Relaxed structures: P63/mmc Pt2B(10-10) on Fm-3m Au(100)

2 cells of Pt2B(10-10) on 7 of Au(100), with [1-210] along [011]; the film is strained by −0.5% and −1.5% in the plane and +1.6% along its normal. The learned potential PET-MAD placed the film on the substrate, for up to three pairs of terminations. DFT then relaxed up to 6 Å on each side of the interface, with the rest of the substrate held and the rest of the film rigid, and the same atoms of each slab alone.

The interface (42 Au, 20 B and 40 Pt atoms), relaxed in r2SCAN+rVV10:
102
Lattice="2.9074 0 0 0 20.3515 0 0 0 38.4" pbc="T T F"
Au 1.456 1.448 7.547
Au 1.456 4.355 7.547
Au 1.456 7.262 7.547
Au 1.456 10.17 7.547
Au 1.456 13.077 7.547
Au 1.456 15.984 7.547
Au 1.456 18.892 7.547
Au 0.001 2.9 9.584
Au 0.001 5.807 9.584
Au 0.001 8.715 9.584
Au 0.001 11.622 9.584
Au 0.001 14.529 9.584
Au 0.001 17.437 9.584
Au 0.001 20.344 9.584
Au 1.46 1.457 11.652
Au 1.46 4.364 11.652
Au 1.46 7.271 11.652
Au 1.46 10.179 11.652
Au 1.46 13.086 11.652
Au 1.46 15.993 11.652
Au 1.46 18.901 11.652
Au 0.005 0.033 13.715
Au 0.004 2.909 13.725
Au 0.006 5.785 13.714
Au 0.009 8.707 13.663
Au 0.017 11.646 13.679
Au 0.016 14.53 13.683
Au 0.008 17.463 13.667
Au 1.459 7.274 15.714
Au 1.474 10.217 15.667
Au 1.471 15.951 15.679
Au 1.458 18.896 15.717
Au 1.454 1.474 15.816
Au 1.454 4.345 15.816
Au 1.508 13.083 15.755
Au 0.009 8.815 17.659
Au 0.007 17.361 17.665
Au 2.905 5.841 17.787
Au 2.904 20.333 17.791
Au 2.905 2.911 17.937
Au 1.297 11.599 18.09
Au 1.302 14.549 18.094
B 1.449 2.895 19.767
B 1.375 13.07 19.811
Pt 1.455 9.386 19.948
Pt 1.452 16.75 19.946
Pt 1.449 6.572 20.018
Pt 1.448 19.562 20.012
Pt 2.902 1.545 20.51
Pt 2.902 4.238 20.521
Pt 2.828 11.728 20.638
Pt 2.829 14.408 20.642
B 2.904 8 20.666
B 2.902 18.135 20.666
B 2.905 2.888 22.296
Pt 2.905 6.581 22.418
Pt 2.906 9.365 22.391
B 2.879 13.065 22.367
Pt 2.905 16.767 22.391
Pt 2.904 19.55 22.415
Pt 1.451 1.543 23.19
Pt 1.451 4.236 23.195
B 1.451 7.977 23.247
Pt 1.424 11.703 23.236
Pt 1.425 14.428 23.239
B 1.45 18.152 23.246
B 1.456 2.889 24.914
Pt 1.456 6.603 24.915
Pt 1.455 9.351 24.911
B 1.456 13.065 24.914
Pt 1.456 16.779 24.915
Pt 1.455 19.527 24.911
Pt 0.001 1.515 25.789
Pt 0.002 4.263 25.789
B 0.002 7.977 25.788
Pt 0.001 11.691 25.789
Pt 0.002 14.439 25.789
B 0.002 18.153 25.788
B 0.005 2.887 27.494
Pt 0.002 6.622 27.494
Pt 2.906 9.335 27.492
B 0.005 13.062 27.494
Pt 0.002 16.798 27.494
Pt 2.906 19.511 27.492
Pt 1.458 1.515 28.312
Pt 1.456 4.268 28.303
Pt 1.458 11.691 28.312
Pt 1.456 14.444 28.303
B 1.453 7.975 28.392
B 1.453 18.151 28.392
B 1.462 2.883 30.237
Pt 1.458 6.599 30.181
Pt 1.454 9.349 30.179
B 1.462 13.059 30.237
Pt 1.458 16.775 30.181
Pt 1.454 19.525 30.179
B 0.002 7.973 30.628
B 0.002 18.148 30.628
Pt 0.009 1.482 30.771
Pt 0.006 4.292 30.757
Pt 0.009 11.658 30.771
Pt 0.006 14.468 30.757

The strained slab of P63/mmc Pt2B(10-10) alone (20 B and 40 Pt atoms), relaxed in r2SCAN+rVV10:
60
Lattice="2.9074 0 0 0 20.3515 0 0 0 24" pbc="T T F"
B 1.444 2.813 6.723
Pt 1.447 6.479 6.668
Pt 1.447 9.32 6.726
B 1.444 12.989 6.723
Pt 1.447 16.657 6.673
Pt 1.447 19.497 6.722
B 2.9 7.889 7.121
B 2.9 18.068 7.13
Pt 2.897 1.471 7.232
Pt 2.897 4.171 7.191
Pt 2.898 11.646 7.232
Pt 2.898 14.347 7.19
B 2.897 2.878 9.03
B 2.898 13.053 9.028
Pt 2.9 6.571 9.081
Pt 2.9 9.359 9.127
Pt 2.9 16.746 9.086
Pt 2.899 19.535 9.124
Pt 1.443 1.535 9.906
Pt 1.443 4.229 9.898
B 1.446 7.958 9.908
Pt 1.444 11.711 9.906
Pt 1.444 14.404 9.896
B 1.446 18.135 9.909
B 1.445 2.884 11.596
Pt 1.445 6.597 11.597
Pt 1.444 9.345 11.593
B 1.445 13.059 11.596
Pt 1.445 16.773 11.597
Pt 1.444 19.521 11.593
Pt 2.898 1.509 12.471
Pt 2.899 4.258 12.471
B 2.898 7.972 12.47
Pt 2.898 11.685 12.471
Pt 2.899 14.433 12.471
B 2.898 18.147 12.47
B 2.901 2.881 14.176
Pt 2.898 6.617 14.176
Pt 2.895 9.33 14.174
B 2.901 13.057 14.176
Pt 2.898 16.792 14.176
Pt 2.895 19.506 14.174
Pt 1.447 1.51 14.994
Pt 1.445 4.263 14.985
Pt 1.447 11.685 14.994
Pt 1.445 14.438 14.985
B 1.442 7.97 15.074
B 1.442 18.145 15.074
B 1.451 2.878 16.919
Pt 1.447 6.594 16.863
Pt 1.443 9.344 16.861
B 1.451 13.054 16.919
Pt 1.447 16.77 16.863
Pt 1.443 19.52 16.861
B 2.898 7.967 17.31
B 2.898 18.143 17.31
Pt 2.902 4.287 17.439
Pt 2.902 14.462 17.439
Pt 2.905 1.477 17.453
Pt 2.905 11.652 17.453
